Relaxed structures from a DFT study of Co2Si (Pnma)

They can include metastable forms and reference structures, such as a clean host or a free molecule. Learned potentials proposed many of the starting structures, and made any amorphous part.

A crystal (Co2Si, net moment 2 μB), relaxed in rev-vdW-DF2:
{"group": "Pnma", "cell": {"a": 4.864, "b": 3.695, "c": 7.014}, "sites": [["Co", "4c", 0.0366, 0.25, 0.7827], ["Co", "4c", 0.173, 0.25, 0.4348], ["Si", "4c", 0.2031, 0.25, 0.1055]]}
